Relaxed crystal structures

Ti4O5 (I4/m), relaxed in PBE:
{"group": "I4/m", "cell": {"a": 6.632, "c": 4.171}, "sites": [["Ti", "8h", 0.3923, 0.2163, 0], ["O", "2b", 0, 0, 0.5], ["O", "8h", 0.092, 0.3095, 0]]}

Ti4ON4 (I4/m), no spin, relaxed in PBE:
{"group": "I4/m", "cell": {"a": 6.632, "c": 4.161}, "sites": [["Ti", "8h", 0.3898, 0.2001, 0], ["O", "2b", 0, 0, 0.5], ["N", "8h", 0.1024, 0.3099, 0]]}

Ti2O (P-3m1), relaxed in PBE:
{"group": "P-3m1", "cell": {"a": 2.979, "c": 4.806}, "sites": [["Ti", "2d", "1/3", "2/3", 0.2663], ["O", "1a", 0, 0, 0]]}

TiO (Pm-3m), relaxed in PBE:
{"group": "Pm-3m", "cell": {"a": 4.079}, "sites": [["Ti", "3c", 0, 0.5, 0.5], ["O", "3d", 0.5, 0, 0]]}

VO (Pm-3m), no spin, relaxed in PBE:
{"group": "Pm-3m", "cell": {"a": 3.917}, "sites": [["V", "3c", 0, 0.5, 0.5], ["O", "3d", 0.5, 0, 0]]}

Ti2O3 (P-4m2), relaxed in PBE:
{"group": "P-4m2", "cell": {"a": 2.894, "c": 5.568}, "sites": [["Ti", "2g", 0, 0.5, 0.2476], ["O", "2g", 0, 0.5, 0.8619], ["O", "1c", 0.5, 0.5, 0.5]]}

Ti7O9 (P-6), relaxed in PBE:
{"group": "P-6", "cell": {"a": 7.832, "c": 2.87}, "sites": [["Ti", "1a", 0, 0, 0], ["Ti", "3j", 0.2735, 0.4318, 0], ["Ti", "3k", 0.4368, 0.153, 0.5], ["O", "3k", 0.4984, 0.6304, 0.5], ["O", "3j", 0.5042, 0.372, 0], ["O", "3k", 0.1945, 0.1967, 0.5]]}

Ti7O6N3 (P-6), no spin, relaxed in PBE:
{"group": "P-6", "cell": {"a": 7.936, "c": 2.839}, "sites": [["Ti", "1a", 0, 0, 0], ["Ti", "3j", 0.2942, 0.4328, 0], ["Ti", "3k", 0.4416, 0.1586, 0.5], ["O", "3k", 0.5087, 0.6506, 0.5], ["N", "3j", 0.5116, 0.3774, 0], ["O", "3k", 0.1891, 0.1903, 0.5]]}

Ti3O4 (P21/m), relaxed in PBE:
{"group": "P2_1/m", "cell": {"a": 5.857, "b": 2.85, "c": 8.024, "beta": 100.5}, "sites": [["Ti", "2e", 0.9204, 0.25, 0.1747], ["Ti", "2e", 0.4162, 0.25, 0.1742], ["Ti", "2e", 0.2465, 0.25, 0.4861], ["O", "2e", 0.1508, 0.75, 0.094], ["O", "2e", 0.6493, 0.75, 0.1057], ["O", "2e", 0.9979, 0.75, 0.3674], ["O", "2e", 0.4357, 0.75, 0.3678]]}

Ti3O4 (I4/mmm), relaxed in PBE:
{"group": "I4/mmm", "cell": {"a": 4.15, "c": 8.199}, "sites": [["Ti", "2b", 0, 0, 0.5], ["Ti", "4d", 0, 0.5, 0.25], ["O", "4c", 0, 0.5, 0], ["O", "4e", 0, 0, 0.2439]]}
